Relaxed structures: amorphous SiO2/HfO2 with an oxide layer of 75% La and 25% Sr

Each slab has the added oxide between SiO2 below and HfO2 above. Learned potentials melted, quenched and relaxed it. DFT then relaxed only its middle, for up to 12 steps.

A slab (Hf24La6O107Si24Sr2), relaxed in r2SCAN:
163
Lattice="10.5 0 0 0 10.5 0 0 0 29" pbc="T T F"
O 5.556 5.339 5.112
O 2.915 6.08 5.139
O 4.749 7.971 5.233
O 3.831 10.454 5.152
O 6.627 9.704 5.256
O 1.243 9.675 5.387
Si 4.431 6.442 5.618
O 7.293 3.114 5.665
O 9.223 9.119 5.654
Si 5.069 9.499 5.691
O 1.045 4.351 5.773
O 0.517 7.113 5.771
Si 2.395 0.167 5.95
O 1.891 1.73 6.005
Si 1.555 5.878 6.029
O 9.864 2.401 6.076
Si 6.113 4.17 6.111
Si 0.204 8.68 6.163
Si 7.862 9.688 6.332
Si 0.844 2.901 6.509
Si 8.362 2.306 6.642
O 4.822 3.277 6.583
O 8.015 0.734 6.821
O 4.457 6.346 7.232
O 5.171 9.845 7.291
O 6.718 4.893 7.45
O 2.683 10.059 7.437
O 7.599 8.615 7.547
O 1.917 5.953 7.61
O 0.293 8.938 7.77
O 8.348 3.036 8.113
O 0.941 3.118 8.123
Si 4.509 2.993 8.163
Si 3.371 5.82 8.295
Si 4.021 10.445 8.272
O 3.85 1.557 8.362
Si 7.117 3.914 8.693
O 3.652 4.265 8.712
O 5.891 2.909 8.991
O 8.43 6.794 9.129
Si 7.883 8.315 9.1
Si 0.195 9.021 9.383
O 9.795 4.567 9.526
Si 0.69 3.777 9.572
O 3.292 6.72 9.651
O 9.11 9.185 9.729
O 4.292 9.849 9.737
O 0.82 7.648 9.987
O 0.878 10.341 10.041
O 7.361 4.682 10.085
Si 8.731 5.582 10.148
O 6.595 8.501 10.055
O 1.587 4.957 10.219
O 0.802 2.496 10.527
Si 1.899 6.537 10.506
Si 5.398 9.389 10.867
Si 1.011 1.024 11.143
O 6.146 0.078 11.644
O 8.998 6.064 11.634
O 2.478 0.928 11.836
O 4.817 8.288 11.899
O 1.924 6.611 12.111
O 10.379 0.971 12.333
Sr 7.041 7.332 12.437
La 7.384 1.115 13.307
Si 2.976 0.782 13.389
La 0.007 5.647 13.404
O 0.015 3.384 13.521
O 4.27 1.681 13.725
La 3.526 7.345 13.69
Si 0.143 1.81 13.761
O 7.777 9.193 13.839
O 3.131 9.73 13.841
O 1.636 1.3 14.272
O 5.623 6.794 14.321
O 6.549 3.277 14.476
O 8.593 6.714 14.49
O 10.393 8.651 14.512
O 9.508 1.254 14.759
Si 8.836 8.344 14.762
O 1.635 5.842 15.1
O 6.655 0.874 15.525
Hf 5.084 2.229 15.519
Sr 5.636 9.238 15.526
La 6.578 5.264 15.652
La 1.653 9.616 15.81
O 4.495 4.092 16.137
O 3.5 8.012 16.092
O 3.858 0.677 16.22
O 8.314 8.654 16.323
Si 1.373 6.121 16.636
O 0.693 7.558 16.933
La 8.732 0.96 16.99
O 7.679 3.041 17.589
O 0.339 5.261 17.606
O 2.69 5.928 17.637
O 8.197 5.981 17.782
O 5.192 2.362 17.872
O 2.659 2.518 17.942
O 10.298 2.538 17.95
O 5.324 6.129 17.861
Hf 9.329 7.838 17.938
O 5.194 9.447 17.948
O 10.244 9.697 17.917
O 2.563 9.556 18.01
Hf 3.912 4.137 18.112
Hf 3.843 7.79 18.114
Hf 3.805 0.77 18.246
Hf 9.151 4.202 18.337
O 7.514 0.705 19.053
O 7.676 8.03 19.189
Hf 1.193 2.46 19.435
Hf 6.562 2.553 19.366
Hf 6.621 6.124 19.393
Hf 1.352 5.937 19.524
Hf 1.103 9.633 19.48
Hf 6.419 9.587 19.526
O 2.444 7.634 19.593
O 2.37 0.779 19.724
O 2.445 4.298 19.659
O 5.171 4.242 19.757
O 7.688 4.316 19.776
O 10.356 7.651 19.764
O 5.116 0.777 19.934
O 5.194 7.734 19.916
O 10.429 0.773 20.005
O 10.387 4.304 19.964
O 1.038 2.511 21.568
O 6.288 2.511 21.566
O 1.039 6.012 21.57
O 6.289 6.013 21.568
O 1.042 9.506 21.573
O 6.289 9.509 21.569
O 3.761 2.519 21.762
O 9.01 2.51 21.761
O 3.76 6.022 21.764
O 9.011 6.014 21.764
O 3.761 9.517 21.764
O 9.013 9.511 21.764
Hf 4.876 0.767 22.05
Hf 10.127 0.762 22.051
Hf 4.876 4.27 22.05
Hf 10.126 4.263 22.051
Hf 4.878 7.768 22.052
Hf 10.13 7.763 22.056
Hf 2.291 2.518 23.152
Hf 7.538 2.511 23.151
Hf 2.29 6.018 23.156
Hf 7.541 6.012 23.153
Hf 2.293 9.515 23.157
Hf 7.542 9.511 23.153
O 0.995 0.767 23.526
O 6.244 0.765 23.525
O 0.995 4.268 23.526
O 6.245 4.266 23.524
O 0.999 7.762 23.532
O 6.249 7.763 23.526
O 3.437 0.769 23.575
O 8.686 0.761 23.575
O 3.437 4.269 23.576
O 8.686 4.26 23.574
O 3.442 7.77 23.583
O 8.691 7.763 23.581

A slab (Hf24La6O107Si24Sr2), relaxed in r2SCAN:
163
Lattice="10.5 0 0 0 10.5 0 0 0 29" pbc="T T F"
O 7.792 6.409 5.123
O 9.318 0.576 5.237
O 5.131 6.697 5.231
O 4.4 3.028 5.313
O 6.5 4.325 5.276
O 0.735 9.336 5.261
O 9.634 3.344 5.407
O 1.735 3.892 5.498
O 2.828 7.731 5.52
O 7.236 1.981 5.562
O 10.344 5.91 5.614
Si 6.416 5.857 5.698
Si 8.843 1.992 5.897
Si 5.953 2.95 5.878
O 9.013 8.357 5.877
Si 0.259 4.372 6.018
Si 9.833 9.723 5.973
Si 9.035 6.769 6.079
Si 2.049 9.017 6.118
Si 3.193 3.701 6.226
O 2.794 10.474 6.226
Si 3.943 6.858 6.334
O 3.531 5.275 6.707
O 3.059 2.506 7.349
O 6.294 5.914 7.327
O 9.304 1.963 7.466
O 5.747 2.725 7.467
Si 2.815 0.906 7.578
O 0.318 4.396 7.645
O 4.352 7.884 7.57
O 1.593 8.544 7.601
O 9.842 10.011 7.573
O 8.743 6.346 7.651
Si 10.226 0.905 8.3
O 1.346 0.961 8.269
Si 7.461 5.685 8.429
O 3.918 0.04 8.463
O 7.516 4.09 8.746
Si 4.311 8.99 8.752
Si 6.243 3.032 8.982
Si 1.589 8.201 9.197
O 4.918 3.849 9.549
O 5.67 8.891 9.608
O 7.164 6.587 9.739
O 9.707 0.781 9.828
Sr 0.533 4.163 9.818
O 1.479 6.683 9.796
O 3.083 8.604 9.774
O 0.41 8.984 9.927
O 6.679 1.885 9.952
O 8.241 8.982 10.094
Si 6.919 8.073 10.355
Si 9.6 9.759 10.457
Si 4.044 3.911 10.885
O 3.336 5.365 10.916
O 2.739 2.85 10.958
Si 2.091 6.324 11.336
O 4.139 0.803 11.876
O 6.415 7.986 11.86
O 1.526 0.632 11.972
Si 2.799 1.635 12.1
O 0.897 5.572 12.091
O 9.691 9.878 12.05
Sr 6.566 1.714 12.245
O 4.953 3.656 12.179
O 2.618 7.496 12.312
La 4.443 9.037 12.262
Si 0.357 0.055 12.991
O 2.682 2.375 13.579
O 10.165 1.307 13.717
O 5.707 10.26 13.805
O 7.141 3.661 13.9
O 0.909 9.428 14
La 0.839 7.13 14.14
La 4.822 4.263 14.352
O 9.306 7.186 14.887
O 4.562 1.916 15.221
Si 2.937 2.084 15.198
O 5.062 6.479 15.278
Si 7.58 3.232 15.392
O 7.536 1.574 15.459
Hf 5.909 0.374 15.583
O 2.114 0.862 15.804
La 7.482 6.884 15.847
La 10.18 1.474 15.891
O 2.595 3.51 15.919
O 2.644 7.368 15.896
O 9.039 3.658 16.006
O 6.324 3.934 16.209
O 6.43 9.047 16.198
Si 4.016 6.767 16.474
La 2.363 9.452 17.318
O 4.711 0.128 17.491
O 3.938 5.442 17.453
O 0.277 0.087 17.728
O 4.503 7.808 17.708
O 0.647 2.679 17.883
O 0.701 5.191 17.863
O 7.767 5.288 17.895
O 7.842 7.907 18.047
O 0.512 7.983 17.987
O 7.831 10.452 18.014
O 7.745 2.721 18.129
O 4.273 2.896 18.102
Hf 2.389 3.94 18.059
Hf 9.472 4.056 18.239
Hf 6.067 3.914 18.27
Hf 6.108 9.257 18.253
Hf 9.459 9.233 18.518
O 2.52 0.285 19.266
Hf 4.248 1.352 19.419
Hf 0.783 6.597 19.429
Hf 0.742 1.345 19.476
Hf 7.724 6.54 19.54
Hf 4.127 6.643 19.516
Hf 7.751 1.319 19.566
O 2.543 5.38 19.577
O 5.857 5.455 19.557
O 5.952 0.202 19.73
O 9.493 5.453 19.722
O 9.53 0.172 19.94
O 2.392 2.732 19.87
O 9.533 2.74 19.914
O 2.532 7.906 19.884
O 5.965 7.969 19.917
O 6.019 2.706 19.971
O 9.456 7.921 20.038
O 0.735 1.559 21.615
O 4.232 1.56 21.615
O 7.733 1.561 21.617
O 0.735 6.811 21.607
O 4.236 6.812 21.607
O 7.737 6.812 21.609
O 0.735 4.086 21.805
O 4.232 4.086 21.802
O 7.734 4.088 21.805
O 0.735 9.338 21.805
O 4.24 9.339 21.804
O 7.738 9.341 21.801
Hf 2.483 2.969 22.097
Hf 5.982 2.972 22.095
Hf 9.483 2.971 22.096
Hf 2.487 8.223 22.088
Hf 5.988 8.223 22.088
Hf 9.485 8.223 22.091
Hf 0.736 0.306 23.199
Hf 4.237 0.307 23.198
Hf 7.737 0.307 23.198
Hf 0.736 5.559 23.192
Hf 4.234 5.559 23.191
Hf 7.735 5.56 23.192
O 2.483 1.6 23.573
O 5.98 1.604 23.571
O 9.487 1.602 23.571
O 2.485 4.41 23.622
O 5.983 4.414 23.617
O 9.484 4.412 23.62
O 2.484 6.852 23.56
O 5.985 6.855 23.562
O 9.488 6.853 23.564
O 2.488 9.657 23.618
O 5.99 9.66 23.62
O 9.483 9.658 23.623

A slab (Hf24La6O107Si24Sr2), relaxed in r2SCAN:
163
Lattice="10.5 0 0 0 10.5 0 0 0 30" pbc="T T F"
O 3.676 7.601 5.5
O 3.082 10.198 5.633
O 5.307 5.463 5.715
O 2.122 2.226 5.796
O 2.661 4.949 5.79
O 0.123 4.007 5.992
O 5.762 9.239 6.007
Si 3.829 6.07 6.097
O 0.396 0.261 6.224
O 7.866 4.524 6.249
O 7.292 7.121 6.24
Si 4.127 9.036 6.179
O 8.884 2.026 6.35
O 8.358 9.813 6.303
Si 1.979 0.696 6.372
Si 1.704 3.715 6.353
Si 6.698 5.622 6.596
Si 9.169 3.607 6.674
Si 7.172 8.71 6.673
Si 9.377 0.523 6.802
O 3.804 6.419 7.68
O 4.008 9.13 7.795
O 2.336 0.606 7.967
O 1.901 3.538 7.956
O 6.119 5.39 8.148
O 9.402 3.874 8.259
O 7.287 8.563 8.306
O 9.405 0.626 8.429
O 8.967 6.445 8.543
Si 3.455 10.267 8.791
Si 4.685 5.792 8.871
Si 9.754 5.168 9.164
O 0.86 5.498 9.216
Si 8.414 7.812 9.217
O 4.608 0.813 9.314
Si 2.022 4.332 9.332
O 3.577 4.782 9.585
O 9.581 8.895 9.718
Si 9.49 0.041 9.919
O 4.965 6.968 9.878
O 3.353 9.197 10.152
O 1.555 3.226 10.413
O 7.554 7.499 10.504
O 0.412 0.599 10.555
O 9.195 5.072 10.716
O 8.244 0.445 10.874
Si 4.562 1.344 10.866
Si 4.105 7.866 10.921
Si 1.446 1.784 11.139
O 4.942 2.845 11.126
O 2.906 1.061 11.157
O 5.595 0.286 11.606
O 2.918 7.164 11.675
Si 6.999 7.749 11.977
O 5.382 8.011 12.007
Si 7.158 0.209 12.114
Sr 1.469 9.011 12.205
Si 9.018 5.462 12.327
O 0.925 2.116 12.611
O 7.504 9.161 12.62
O 10.408 6.333 12.685
O 7.716 6.475 12.704
La 4.198 4.26 12.801
O 8.859 4.225 13.301
O 7.261 1.104 13.411
O 3.404 2.306 13.614
Si 1.926 1.788 13.895
O 1.991 4.882 13.979
Si 0.923 6.096 13.957
O 1.773 0.172 14.084
O 1.733 7.531 14.167
O 5.791 4.149 14.324
La 7.766 2.856 14.787
O 4.446 7.265 14.784
Sr 5.38 9.47 14.973
O 1.256 2.446 15.229
O 0.091 5.844 15.315
Si 2.938 7.513 15.334
O 8.892 0.583 15.992
O 2.936 8.976 16.053
Hf 1.486 4.329 16.182
La 0.902 0.282 16.34
La 4.964 5.212 16.31
O 2.646 6.254 16.325
O 7.15 8.914 16.525
O 3.291 3.627 16.72
La 8.763 5.768 16.727
O 10.122 3.825 16.844
O 7.027 4.037 16.802
O 9.884 8.806 16.765
Si 8.53 9.738 16.784
O 5.301 7.106 18.238
O 1.437 1.978 18.364
O 5.06 2.075 18.513
O 1.521 4.538 18.47
O 1.172 7.172 18.526
O 8.466 7.313 18.546
La 3.218 8.417 18.456
O 5.169 9.839 18.503
O 1.24 9.863 18.51
O 8.417 9.935 18.465
O 8.486 2.146 18.596
O 4.967 4.547 18.626
Hf 3.277 3.218 18.803
O 8.582 4.693 18.755
Hf 6.68 8.504 18.833
Hf 10.236 3.241 18.887
Hf 6.754 3.264 18.859
Hf 10.226 8.439 18.955
Hf 1.506 0.63 20.103
Hf 4.991 0.633 20.061
Hf 8.467 0.723 20.141
Hf 1.466 5.853 20.094
Hf 4.992 5.896 20.121
O 3.219 1.749 20.224
Hf 8.441 6 20.247
O 3.257 6.899 20.198
O 10.268 1.746 20.339
O 6.73 1.78 20.363
O 6.683 7.087 20.38
O 3.203 4.418 20.527
O 6.733 4.5 20.543
O 10.183 7.022 20.483
O 6.795 9.729 20.524
O 3.213 9.781 20.509
O 10.332 4.456 20.561
O 10.156 9.724 20.554
O 1.482 0.365 22.227
O 4.982 0.367 22.221
O 8.473 0.367 22.224
O 1.484 5.616 22.231
O 4.987 5.619 22.233
O 8.475 5.617 22.235
O 1.487 3.087 22.42
O 4.983 3.09 22.425
O 8.482 3.091 22.423
O 1.485 8.337 22.423
O 4.988 8.337 22.426
O 8.484 8.337 22.423
Hf 3.235 4.204 22.714
Hf 6.733 4.207 22.717
Hf 10.235 4.204 22.712
Hf 3.237 9.451 22.707
Hf 6.735 9.453 22.707
Hf 10.234 9.452 22.708
Hf 1.484 1.615 23.81
Hf 4.983 1.613 23.81
Hf 8.481 1.616 23.809
Hf 1.486 6.867 23.815
Hf 4.987 6.866 23.82
Hf 8.484 6.867 23.819
O 3.237 0.317 24.18
O 6.73 0.32 24.181
O 10.227 0.32 24.18
O 3.232 2.76 24.239
O 6.733 2.762 24.239
O 10.235 2.76 24.232
O 3.235 5.569 24.189
O 6.732 5.57 24.197
O 10.236 5.57 24.187
O 3.236 8.012 24.237
O 6.737 8.015 24.241
O 10.235 8.013 24.237

A slab (Hf24La6O107Si24Sr2), relaxed in r2SCAN:
163
Lattice="10.5 0 0 0 10.5 0 0 0 30" pbc="T T F"
O 2.317 4.683 5.423
O 4.77 3.497 5.616
O 10.159 4.002 5.585
O 4.715 6.122 5.693
O 7.372 3.883 5.975
Si 3.841 4.795 6.015
O 1.594 2.268 6.196
Si 1.159 3.825 6.211
O 6.919 7.622 6.227
O 6.469 1.469 6.448
Si 6.066 3.047 6.499
Si 8.874 3.632 6.537
O 2.811 0.039 6.569
O 8.157 9.908 6.569
Si 5.41 7.195 6.703
O 8.982 2.022 6.83
O 4.389 8.449 6.771
O 9.612 7.793 6.983
Si 7.846 0.887 7.126
Si 8.081 8.376 7.111
Si 2.26 1.358 7.345
Si 3.17 9.232 7.462
O 3.602 4.779 7.614
O 1.856 8.238 7.629
O 1.033 4.197 7.798
O 8.996 4.578 7.859
O 5.712 3.369 8.071
Si 0.318 7.854 8.104
O 3.384 2.216 8.158
O 5.585 6.609 8.218
O 1.217 0.791 8.448
Si 4.162 3.597 8.556
O 7.768 0.681 8.711
Si 10.361 4.846 8.712
O 7.567 8.204 8.67
O 3.718 9.927 8.838
O 0.245 6.421 8.878
O 10.392 9.069 9.081
Si 6.712 6.996 9.363
Si 0.451 10.478 9.569
O 7.582 5.797 9.86
O 4.165 3.899 10.092
O 10.433 4.113 10.14
O 9.761 0.766 10.202
Si 8.091 0.918 10.333
Si 3.219 9.976 10.371
Sr 6.376 4.047 10.595
O 6.401 0.968 10.691
O 5.868 7.534 10.68
O 1.651 10.293 10.687
O 8.342 2.538 10.824
O 3.474 8.549 11.06
O 3.906 0.622 11.328
Si 9.715 3.358 11.341
Si 4.853 8.073 11.777
Si 5.456 0.499 11.909
O 8.241 0.161 11.961
O 0.214 2.521 12.33
O 8.964 4.317 12.424
O 5.508 9.441 12.439
O 4.379 7.006 12.892
O 0.075 9.676 12.954
La 1.613 0.711 13.15
Si 8.992 9.78 13.116
O 5.681 1.441 13.204
O 8.262 8.338 13.234
La 7.993 2.229 13.432
O 2.283 5.454 13.674
La 0.146 4.837 14.048
Si 3.252 6.653 14.04
O 8.667 0.105 14.524
O 2.424 7.99 14.507
Si 7.905 7.611 14.623
O 8.57 6.151 14.671
O 3.217 0.243 14.866
O 6.304 7.748 14.899
O 9.569 3.007 15.043
La 5.431 0.45 15.444
O 4.19 6.272 15.371
O 7.128 2.305 15.588
O 0.834 0.119 15.756
Si 5.16 7.401 16.027
O 8.524 8.36 15.96
Hf 2.363 9.238 16.026
Si 8.551 2.735 16.311
O 4.389 8.8 16.37
Hf 9.645 9.967 16.485
O 0.717 4.982 16.67
O 0.706 8.257 16.907
O 8.238 4.138 17.027
La 9.224 6.204 16.978
O 9.174 1.435 17.116
O 5.249 1.52 17.4
O 5.815 6.859 17.387
Sr 5.827 4.15 17.604
Hf 1.285 4.819 18.518
O 10.1 9.8 18.517
O 2.33 9.851 18.517
La 0.83 1.45 18.575
O 2.498 3.165 18.551
O 2.474 6.57 18.673
O 7.958 6.885 18.745
O 7.501 9.922 18.658
O 7.17 2.764 18.994
Hf 6.365 8.126 19
Hf 1.028 8.229 19.018
Hf 6.185 0.994 19.072
O 10.485 6.333 19.143
O 10.263 3.604 19.182
O 5.032 9.693 19.224
O 4.596 4.594 19.8
O 9.893 1.244 20.321
O 4.661 1.443 20.315
Hf 8.655 2.945 20.273
Hf 3.461 3.061 20.341
Hf 3.572 6.302 20.343
O 5.192 7.292 20.256
Hf 8.879 10.014 20.277
Hf 3.422 10.129 20.274
Hf 8.926 6.653 20.43
O 10.163 8.382 20.571
O 2.191 1.247 20.711
O 2.423 8.292 20.711
O 7.45 1.079 20.847
O 2.171 4.722 20.81
O 8.024 4.82 20.808
O 7.57 8.291 20.805
O 3.448 2.998 22.462
O 8.699 2.995 22.465
O 3.444 6.505 22.46
O 8.696 6.494 22.464
O 3.45 9.997 22.458
O 8.702 9.99 22.466
O 0.923 2.998 22.654
O 6.176 2.997 22.659
O 0.92 6.499 22.654
O 6.171 6.497 22.656
O 0.925 9.997 22.653
O 6.176 9.996 22.659
Hf 2.041 1.248 22.943
Hf 2.037 4.75 22.945
Hf 2.04 8.248 22.942
Hf 7.289 8.246 22.949
Hf 7.291 1.246 22.952
Hf 7.288 4.748 22.95
Hf 4.704 2.996 24.046
Hf 9.956 2.995 24.047
Hf 4.701 6.498 24.044
Hf 9.954 6.496 24.046
Hf 4.704 9.995 24.044
Hf 9.958 9.994 24.045
O 3.412 1.249 24.415
O 8.665 1.248 24.421
O 8.662 4.748 24.42
O 3.408 4.752 24.415
O 8.662 8.245 24.422
O 3.411 8.253 24.416
O 0.605 1.245 24.467
O 5.852 1.246 24.472
O 0.602 4.747 24.469
O 5.849 4.747 24.472
O 0.604 8.247 24.469
O 5.852 8.244 24.472

A slab (Hf24La6O107Si24Sr2), relaxed in r2SCAN:
163
Lattice="10.5 0 0 0 10.5 0 0 0 30" pbc="T T F"
O 1.498 8.148 5.472
O 4.139 8.991 5.602
O 9.318 9.075 5.574
O 6.758 9.815 5.841
O 3.448 6.298 5.892
Si 2.994 7.885 6.075
Si 0.307 8.926 6.263
O 0.81 10.486 6.367
Si 5.265 9.789 6.528
Si 8.231 9.89 6.5
O 5.073 0.924 6.702
O 8.931 0.849 6.892
O 4.364 3.748 6.933
O 0.397 2.699 7.144
Si 3.603 5.219 7.153
Si 0.012 1.104 7.255
Si 4.455 2.186 7.539
O 2.082 4.79 7.583
O 2.952 1.601 7.738
O 2.825 8.132 7.683
O 10.45 8.149 7.682
O 5.263 8.869 7.905
O 8.076 9.159 7.933
Si 1.056 3.74 8.253
O 4.382 6.175 8.261
O 8.307 6.559 8.353
Si 4.171 7.804 8.541
Si 9.045 8.014 8.511
O 0.596 0.721 8.753
O 5.297 2.321 8.938
Si 2.056 1.378 9.071
O 6.665 4.502 9.053
O 10.365 4.466 9.06
O 1.815 2.936 9.494
Si 7.493 5.816 9.548
O 7.669 2.085 9.828
Si 6.392 3.096 9.799
O 9.471 8.245 10.047
O 2.755 0.442 10.167
O 6.622 7.018 10.173
O 4.295 8.056 10.157
Si 9.846 4.406 10.626
O 8.451 5.213 10.695
O 9.289 0.095 11.093
Si 8.576 1.565 11.091
Si 5.65 7.906 11.094
O 9.582 2.854 11.243
O 5.765 3.475 11.251
Si 9.921 9.083 11.347
O 0.443 5.083 11.53
O 6.311 9.347 11.528
O 1.031 9.35 11.53
Si 2.012 0.157 11.602
O 1.353 1.473 12.147
O 7.407 1.283 12.206
O 5.442 7.063 12.445
La 1.719 3.666 12.611
O 9.483 8.132 12.598
O 3.218 10.232 12.648
Si 6.8 10.364 12.712
Si 5.251 3.51 12.772
O 4.088 2.31 12.936
O 4.229 4.835 13.051
Si 4.035 0.782 13.599
O 5.555 0.237 13.682
Si 4.705 6.346 13.687
O 7.821 9.73 13.752
O 6.293 3.425 13.939
Si 9.654 7.169 13.96
O 0.698 6.838 14.166
O 3.59 7.346 14.248
O 8.726 5.923 14.334
O 10.377 0.043 14.442
Sr 1.805 8.923 14.466
O 1.214 3.442 14.725
Si 8.997 9.846 14.858
O 3.501 0.831 15.087
O 5.504 5.999 15.063
O 9.324 8.275 15.25
La 3.741 3.412 15.739
La 7.377 4.534 15.704
La 0.262 1.782 16.092
Sr 0.622 5.418 16.139
O 8.427 0.069 16.187
O 2.97 5.403 16.294
Hf 4.022 7.101 16.383
La 5.939 0.388 16.604
O 5.801 3.002 16.701
O 9.249 3.493 16.745
O 2.341 8.138 16.805
O 5.454 8.582 16.809
O 2.198 2.514 17.055
La 9.007 8.786 17.971
O 4.54 1.321 18.296
O 4.496 6.636 18.299
O 0.535 9.961 18.356
O 7.481 1.932 18.538
O 7.286 4.5 18.521
O 7.008 9.896 18.529
O 0.18 2.01 18.584
O 0.489 4.539 18.598
O 3.86 4.038 18.711
Hf 5.683 3.018 18.817
Hf 9.052 3.268 18.84
O 0.13 7.286 18.812
Hf 1.927 8.531 18.787
Hf 2.005 3.134 18.894
O 7.513 7.257 18.861
O 3.823 9.311 18.892
Hf 5.663 8.321 18.959
Hf 3.953 5.671 20.05
O 2.325 6.921 20.019
Hf 3.988 0.453 20.083
Hf 0.305 0.58 20.111
O 2.244 1.628 20.149
Hf 0.557 5.824 20.117
Hf 7.206 5.755 20.126
Hf 7.407 0.632 20.167
O 9.122 4.812 20.45
O 9.129 9.782 20.433
O 5.661 1.738 20.456
O 9.099 1.891 20.462
O 5.66 4.405 20.535
O 5.544 6.94 20.514
O 2.121 4.475 20.603
O 1.934 9.67 20.581
O 5.677 9.676 20.625
O 0.378 0.379 22.244
O 3.863 0.371 22.239
O 7.383 0.373 22.244
O 0.379 5.628 22.239
O 3.879 5.624 22.242
O 7.361 5.627 22.244
O 0.373 3.105 22.442
O 3.872 3.095 22.425
O 7.367 3.101 22.431
O 3.876 8.347 22.433
O 0.378 8.351 22.431
O 7.379 8.351 22.441
Hf 2.126 4.218 22.723
Hf 5.618 4.22 22.727
Hf 9.12 4.216 22.724
Hf 2.126 9.469 22.725
Hf 5.625 9.462 22.723
Hf 9.129 9.47 22.73
Hf 0.374 1.632 23.828
Hf 3.87 1.631 23.82
Hf 7.37 1.634 23.822
Hf 0.378 6.884 23.822
Hf 3.875 6.88 23.826
Hf 7.374 6.88 23.828
O 2.122 0.34 24.2
O 5.62 0.34 24.186
O 9.128 0.342 24.202
O 9.116 2.781 24.25
O 2.127 5.591 24.194
O 5.62 5.588 24.205
O 9.123 5.591 24.19
O 2.127 2.783 24.251
O 5.617 2.781 24.251
O 2.125 8.033 24.252
O 5.624 8.03 24.253
O 9.13 8.03 24.254

A slab (Hf24La6O107Si24Sr2), relaxed in r2SCAN:
163
Lattice="10.5 0 0 0 10.5 0 0 0 30" pbc="T T F"
O 9.98 6.447 5.441
O 8.835 9.25 5.462
O 1.002 4.284 5.787
O 8.344 1.584 5.869
Si 9.176 7.733 6.08
O 4.013 0.08 6.243
O 3.7 4.014 6.205
O 8.813 4.104 6.183
O 5.351 8.254 6.236
O 2.123 1.965 6.308
Si 10.143 5.045 6.282
O 7.734 7.048 6.272
Si 8.335 0.041 6.391
O 6.27 3.27 6.453
Si 2.203 3.553 6.613
Si 7.845 2.907 6.704
O 1.362 9.98 6.667
O 6.756 10.362 6.73
O 5.545 5.747 6.823
Si 2.582 0.539 6.895
Si 5.262 9.753 6.859
Si 5.084 4.227 7.021
Si 6.294 7.138 6.953
O 10.095 8.07 7.376
O 9.394 0.018 7.646
Si 0.196 9.522 7.732
O 10.331 5.324 7.884
O 1.98 3.914 8.201
O 7.871 2.614 8.319
O 4.989 9.603 8.446
O 2.798 0.661 8.495
O 6.611 7.559 8.5
O 4.756 4.007 8.591
Si 0.583 4.335 8.931
O 10.26 2.956 9.103
O 0.914 9.46 9.181
Si 5.997 8.769 9.48
Si 8.749 2.865 9.608
Si 2.022 0.084 9.82
O 7.207 9.814 9.909
O 8.372 4.34 10.101
Si 4.66 4.404 10.149
O 0.784 5.078 10.315
O 3.372 5.314 10.505
O 8.473 1.682 10.65
O 5.964 5.199 10.691
O 3.203 9.931 10.749
O 1.13 0.968 10.771
Sr 9.678 8.213 10.805
O 4.577 2.986 10.898
O 5.455 8.12 10.858
Si 7.571 0.383 11.123
Si 1.97 5.828 11.113
O 1.603 7.386 11.101
Si 7.511 5.163 11.169
O 8.181 6.554 11.506
O 6.189 1.04 11.68
Si 5.011 2.061 12.126
O 8.587 10.142 12.101
Si 3.38 10.252 12.341
Si 5.129 7.985 12.501
O 3.67 1.317 12.616
O 7.664 4.296 12.558
O 0.467 3.204 12.688
O 1.732 5.498 12.73
La 0.025 1.048 12.795
O 3.777 7.147 12.805
O 4.695 9.518 12.93
O 2.021 9.798 13.118
Hf 1.677 7.772 13.2
O 10.215 7.888 13.197
O 5.516 2.996 13.355
O 6.317 7.508 13.48
Si 0.959 4.332 13.684
Si 7.008 3.462 13.778
La 8.453 6.544 13.978
O 7.914 2.176 14.164
O 10.242 5.014 14.546
O 2.054 3.977 14.83
Sr 3.999 5.646 14.829
O 6.9 4.557 14.937
O 1.946 7.33 15.068
O 10.279 1.566 15.163
Si 8.748 1.786 15.549
O 8.059 0.536 16.335
O 4.742 7.557 16.549
La 6.119 9.363 16.495
O 8.621 3.08 16.589
O 8.231 6.251 16.64
O 4.92 0.739 16.726
La 0.682 4.213 16.718
O 5.211 4.873 16.935
Hf 7.135 4.537 17.004
La 1.67 8.202 17.067
O 2.492 5.77 17.287
Hf 4.228 6.278 18.023
O 6.56 2.909 18.438
O 7.163 8.27 18.389
Hf 4.921 1.528 18.456
O 10.308 7.935 18.461
O 0.364 10.441 18.475
La 8.622 1.323 18.599
O 0.242 2.66 18.642
O 3.164 2.721 18.628
Hf 8.65 6.827 18.576
O 9.846 5.157 18.723
O 3.229 7.959 18.689
O 7.218 5.384 18.979
O 6.321 0.212 19.12
O 3.5 0.19 19.152
Hf 1.7 1.227 19.257
O 4.735 5.177 19.788
Hf 6.597 3.946 20.214
Hf 10.491 3.995 20.183
O 1.664 5.059 20.166
Hf 6.959 9.13 20.203
Hf 10.428 9.147 20.182
Hf 3.242 3.947 20.287
Hf 3.195 9.044 20.335
O 8.707 10.279 20.296
O 8.493 3.067 20.551
O 8.584 7.718 20.616
O 5.043 2.66 20.697
O 5.106 8.304 20.722
O 1.518 10.4 20.721
O 1.569 2.576 20.796
O 1.535 7.916 20.786
O 3.306 3.853 22.379
O 6.81 3.857 22.381
O 10.307 3.854 22.375
O 3.321 9.107 22.386
O 6.816 9.108 22.391
O 10.312 9.103 22.388
O 3.312 1.33 22.576
O 6.812 1.334 22.582
O 10.312 1.329 22.57
O 3.312 6.583 22.573
O 6.812 6.584 22.581
O 10.312 6.582 22.574
Hf 1.561 2.448 22.86
Hf 5.061 2.449 22.867
Hf 8.563 2.449 22.863
Hf 1.563 7.699 22.868
Hf 5.063 7.7 22.873
Hf 8.563 7.702 22.873
Hf 3.308 5.113 23.96
Hf 6.81 5.114 23.965
Hf 10.31 5.112 23.958
Hf 3.313 10.365 23.968
Hf 6.813 10.366 23.972
Hf 10.314 10.367 23.966
O 1.559 3.823 24.329
O 5.059 3.823 24.334
O 8.561 3.825 24.332
O 1.565 9.074 24.337
O 5.064 9.076 24.342
O 8.564 9.075 24.345
O 1.56 1.016 24.391
O 5.06 1.016 24.396
O 8.567 1.017 24.393
O 1.561 6.263 24.389
O 5.058 6.263 24.396
O 8.563 6.264 24.393
